Relaxed structures: Pnma SrIn2O4(001) on Fm-3m Li2O(111)

2 cells of SrIn2O4(001) on 7 of Li2O(111), with [010] along [10-1]; the film is strained by +3.3% and −5.0% in the plane and +1.1% along its normal. The learned potential PET-MAD placed the film on the substrate, for up to three pairs of terminations. DFT then relaxed up to 6 Å on each side of the interface, with the rest of the substrate held and the rest of the film rigid, and the same atoms of each slab alone.

The interface (32 In, 98 Li, 113 O and 16 Sr atoms), relaxed in r2SCAN+rVV10:
259
Lattice="3.2277 0 0 -1.6139 19.5671 0 0 0 56" pbc="T T F"
Li 0.002 1.861 7.538
Li 1.616 4.657 7.538
Li 0.002 7.452 7.538
Li 1.616 10.247 7.538
Li 0.002 13.042 7.538
Li 1.616 15.838 7.538
Li 0.002 18.633 7.538
O 0.002 -0.001 8.165
O 1.616 2.794 8.165
O 0.003 5.589 8.165
O 1.616 8.385 8.165
O 0.003 11.18 8.165
O 1.616 13.975 8.165
O 0.003 16.771 8.165
Li 1.618 0.932 8.824
Li 0.004 3.727 8.824
Li 1.618 6.522 8.824
Li 0.004 9.318 8.824
Li 1.618 12.113 8.824
Li 0.004 14.908 8.824
Li 1.618 17.704 8.824
Li 1.614 2.793 10.136
Li 0 5.588 10.136
Li 1.614 8.383 10.136
Li 0 11.179 10.136
Li 1.614 13.974 10.136
Li 0 16.769 10.136
Li -1.613 19.565 10.136
O 1.619 0.931 10.793
O 0.005 3.727 10.793
O 1.619 6.522 10.793
O 0.005 9.317 10.793
O 1.619 12.112 10.793
O 0.005 14.908 10.793
O 1.619 17.703 10.793
Li 0.001 1.862 11.44
Li 1.615 4.657 11.44
Li 0.001 7.452 11.44
Li 1.615 10.248 11.44
Li 0.001 13.043 11.44
Li 1.615 15.838 11.44
Li 0.001 18.634 11.44
Li 1.614 0.932 12.745
Li 0 3.727 12.745
Li 1.614 6.522 12.745
Li 0 9.318 12.745
Li 1.614 12.113 12.745
Li 0 14.908 12.745
Li 1.614 17.704 12.745
O 0 1.863 13.404
O 1.614 4.659 13.404
O 0 7.454 13.404
O 1.614 10.249 13.404
O 0 13.045 13.404
O 1.614 15.84 13.404
O 0 18.635 13.404
Li 0 0 14.063
Li 1.614 2.795 14.063
Li 0 5.591 14.063
Li 1.614 8.386 14.063
Li 0 11.181 14.063
Li 1.614 13.976 14.063
Li 0 16.772 14.063
Li 0 1.863 15.38
Li 1.614 4.659 15.38
Li 0 7.454 15.38
Li 1.614 10.249 15.38
Li 0 13.045 15.38
Li 1.614 15.84 15.38
Li 0 18.635 15.38
O 0 0 16.039
O 1.614 2.795 16.039
O 0 5.591 16.039
O 1.614 8.386 16.039
O 0 11.181 16.039
O 1.614 13.976 16.039
O 0 16.772 16.039
Li 1.614 0.932 16.698
Li 0 3.727 16.698
Li 1.614 6.522 16.698
Li 0 9.318 16.698
Li 1.614 12.113 16.698
Li 0 14.908 16.698
Li 1.614 17.704 16.698
Li 0 0 18.016
Li 1.614 2.795 18.016
Li 0 5.591 18.016
Li 1.614 8.386 18.016
Li 0 11.181 18.016
Li 1.614 13.976 18.016
Li 0 16.772 18.016
O 1.614 0.932 18.675
O 0 3.727 18.675
O 1.614 6.522 18.675
O 0 9.318 18.675
O 1.614 12.113 18.675
O 0 14.908 18.675
O 1.614 17.704 18.675
Li 0 1.863 19.334
Li 1.614 4.659 19.334
Li 0 7.454 19.334
Li 1.614 10.249 19.334
Li 0 13.045 19.334
Li 1.614 15.84 19.334
Li 0 18.635 19.334
Li 1.612 0.932 20.6
Li 0.008 3.736 20.62
Li -0.02 14.902 20.648
Li 1.603 17.7 20.628
Li 1.629 6.537 20.701
Li 0.011 9.304 20.716
Li 1.607 12.112 20.651
O 1.633 4.634 21.244
O 0.004 1.843 21.251
O -0.025 13.033 21.284
O 1.594 15.853 21.29
O -0.008 18.65 21.275
O 0.021 7.479 21.405
O 1.616 10.259 21.393
Li 3.222 0.029 21.888
Li 1.621 2.756 21.884
Li -0.022 16.779 21.937
Li 0.03 5.563 21.965
Li -0.001 11.21 21.985
Li 1.57 13.956 21.952
Li 1.642 8.392 22.113
Li 0.008 1.908 23.215
Li 1.654 4.495 23.186
Li -0.01 18.715 23.188
Li -0.081 13.091 23.311
Li 1.563 15.776 23.26
Li 1.625 10.495 23.398
Li 0.057 7.298 23.524
O 1.634 2.702 23.844
O 0.071 5.427 23.824
O 1.534 14.018 23.86
O -0.015 16.893 23.891
O 1.606 19.561 23.902
O -0.021 11.241 24.048
Li 1.6 17.726 24.191
O 1.673 8.374 24.326
Li 1.607 0.955 24.434
Li 0.069 9.422 24.52
Li 0.033 3.592 24.741
Li 1.69 5.941 24.69
Li -0.086 14.947 24.676
Li 1.431 12.38 24.839
O 1.978 5.597 26.442
O -0.286 15.378 26.444
O 0.207 2.816 26.837
O 1.141 12.551 26.826
Sr 2.263 7.937 26.859
Sr -0.096 17.705 26.898
In 1.794 1.629 27.444
In -0.526 11.348 27.396
In 0.38 4.875 27.541
In 1.325 14.612 27.498
O 0.056 0.048 27.593
O 0.883 9.792 27.597
O 0.522 6.942 28.548
O 1.403 16.74 28.52
O 1.999 4.44 29.044
O -0.345 14.224 29.029
O 1.716 1.5 29.545
O -0.681 11.274 29.514
In 0.027 0.06 29.944
In 0.84 9.841 29.942
In -0.25 16.237 29.938
In 2.117 6.466 29.951
Sr 0.3 3.272 30.54
Sr 1.151 13.042 30.528
O 2.367 8.55 30.632
O -0.044 18.329 30.614
O 1.341 15.689 31.242
O 0.493 5.904 31.252
O 0.115 0.99 31.973
O 0.922 10.774 31.973
O 1.964 3.638 32.555
O -0.456 13.422 32.555
Sr 0.695 8.18 32.707
Sr 1.502 17.964 32.707
In 0.434 4.991 33.21
In 1.241 14.774 33.21
In 1.744 1.576 33.275
In -0.677 11.359 33.275
O 2.136 6.458 33.645
O -0.285 16.242 33.645
O 2.453 9.378 34.266
O 0.033 19.162 34.266
O 0.156 1.966 34.747
O 0.963 11.75 34.747
O 0.474 4.888 35.368
O 1.281 14.671 35.368
In 0.865 9.769 35.739
In -1.555 19.552 35.739
In 2.175 6.355 35.802
In -0.246 16.139 35.802
Sr 1.916 3.165 36.306
Sr -0.504 12.949 36.306
O 0.646 7.707 36.457
O 1.453 17.491 36.457
O 1.688 0.571 37.04
O -0.733 10.355 37.04
O 2.091 5.464 37.798
O -0.33 15.247 37.798
O 0.242 2.815 38.379
O 1.049 12.598 38.379
Sr 2.319 8.057 38.53
Sr -0.102 17.84 38.53
In 1.772 1.464 39.036
In -0.649 11.247 39.036
In 0.462 4.877 39.099
In 1.269 14.66 39.099
O 0.877 9.779 39.468
O -1.544 19.562 39.468
O 0.56 6.859 40.09
O 1.367 16.642 40.09
O 2.049 4.488 40.572
O -0.372 14.272 40.572
O 1.732 1.565 41.192
O -0.689 11.348 41.192
In 0.032 0.097 41.625
In 2.147 6.469 41.562
In 0.838 9.881 41.625
In -0.273 16.252 41.562
Sr 0.291 3.288 42.131
Sr 1.097 13.072 42.131
O 2.368 8.531 42.283
O -0.053 18.314 42.283
O 0.517 5.883 42.863
O 1.324 15.666 42.863
O 0.122 1.003 43.584
O 0.929 10.787 43.584
O 1.962 3.661 44.208
O -0.459 13.445 44.208
Sr 0.71 8.212 44.369
Sr 1.517 17.995 44.369
In 1.761 1.547 44.893
In 0.427 4.966 44.873
In -0.66 11.33 44.893
In 1.234 14.749 44.873
O 2.123 6.403 45.267
O -0.298 16.187 45.267
O 2.44 9.39 45.889
O 0.019 19.174 45.889
O 0.188 2.126 46.258
O 0.995 11.909 46.258
O 0.423 4.972 47.264
O 1.23 14.756 47.264
In 2.264 6.589 47.369
In -0.157 16.373 47.369
In 0.093 0.042 47.507
In 0.9 9.825 47.507
Sr 1.904 3.112 47.77
Sr -0.517 12.896 47.77
O 0.688 7.732 47.943
O 1.495 17.516 47.943
O 1.708 0.896 48.499
O -0.713 10.68 48.499

The strained slab of Pnma SrIn2O4(001) alone (32 In, 64 O and 16 Sr atoms), relaxed in r2SCAN+rVV10:
112
Lattice="3.2277 0 0 -1.6139 19.5671 0 0 0 35.84" pbc="T T F"
O 2.096 5.771 6.838
O -0.325 15.555 6.838
O 0.268 2.834 7.399
O 1.074 12.617 7.399
Sr 2.3 7.986 7.562
Sr -0.121 17.77 7.562
In 0.482 4.921 7.846
In 1.288 14.704 7.846
In 1.845 1.685 7.969
In -0.576 11.468 7.969
O 0.017 0.071 8.081
O 0.824 9.855 8.082
O 0.584 7.001 9.076
O 1.39 16.785 9.076
O 2.028 4.488 9.453
O -0.394 14.271 9.453
O 1.712 1.508 10.068
O -0.709 11.292 10.068
In 2.153 6.435 10.448
In -0.268 16.219 10.448
In 0.017 0.075 10.475
In 0.824 9.858 10.475
Sr 0.303 3.313 10.979
Sr 1.109 13.096 10.979
O 2.361 8.547 11.122
O -0.06 18.331 11.123
O 0.516 5.888 11.751
O 1.322 15.672 11.75
O 0.106 0.984 12.475
O 0.913 10.767 12.475
O 1.955 3.632 13.057
O -0.465 13.416 13.057
Sr 0.686 8.174 13.208
Sr 1.493 17.958 13.208
In 0.425 4.984 13.712
In 1.232 14.768 13.712
In 1.735 1.569 13.777
In -0.686 11.353 13.777
O 2.127 6.452 14.147
O -0.294 16.235 14.147
O 2.444 9.372 14.768
O 0.024 19.155 14.768
O 0.147 1.96 15.248
O 0.954 11.743 15.248
O 0.465 4.882 15.87
O 1.272 14.665 15.87
In 0.856 9.762 16.24
In -1.564 19.546 16.24
In 2.166 6.349 16.304
In -0.255 16.132 16.304
Sr 1.907 3.159 16.808
Sr -0.513 12.942 16.808
O 0.637 7.701 16.959
O 1.444 17.484 16.959
O 1.679 0.565 17.542
O -0.742 10.348 17.542
O 2.082 5.457 18.3
O -0.339 15.241 18.3
O 0.233 2.809 18.881
O 1.04 12.592 18.881
Sr 2.31 8.051 19.032
Sr -0.111 17.834 19.032
In 1.763 1.457 19.537
In -0.658 11.241 19.537
In 0.453 4.87 19.6
In 1.26 14.654 19.6
O 0.868 9.773 19.97
O -1.553 19.556 19.97
O 0.551 6.853 20.592
O 1.357 16.636 20.592
O 2.04 4.482 21.074
O -0.381 14.265 21.074
O 1.723 1.559 21.694
O -0.698 11.342 21.694
In 0.022 0.091 22.127
In 2.138 6.462 22.064
In 0.829 9.875 22.127
In -0.282 16.246 22.064
Sr 0.281 3.282 22.633
Sr 1.088 13.065 22.633
O 2.359 8.524 22.785
O -0.062 18.308 22.785
O 0.508 5.876 23.365
O 1.315 15.66 23.365
O 0.113 0.997 24.086
O 0.92 10.78 24.086
O 1.953 3.655 24.71
O -0.468 13.439 24.71
Sr 0.701 8.205 24.87
Sr 1.508 17.989 24.87
In 1.752 1.54 25.395
In 0.418 4.96 25.374
In -0.669 11.324 25.395
In 1.225 14.743 25.374
O 2.114 6.397 25.769
O -0.307 16.18 25.769
O 2.431 9.384 26.391
O 0.01 19.168 26.391
O 0.179 2.12 26.76
O 0.986 11.903 26.76
O 0.414 4.966 27.766
O 1.22 14.749 27.766
In 2.255 6.583 27.871
In -0.166 16.366 27.871
In 0.084 0.035 28.009
In 0.891 9.819 28.009
Sr 1.895 3.106 28.272
Sr -0.526 12.89 28.272
O 0.679 7.726 28.445
O 1.486 17.509 28.445
O 1.699 0.89 29.001
O -0.722 10.674 29.001
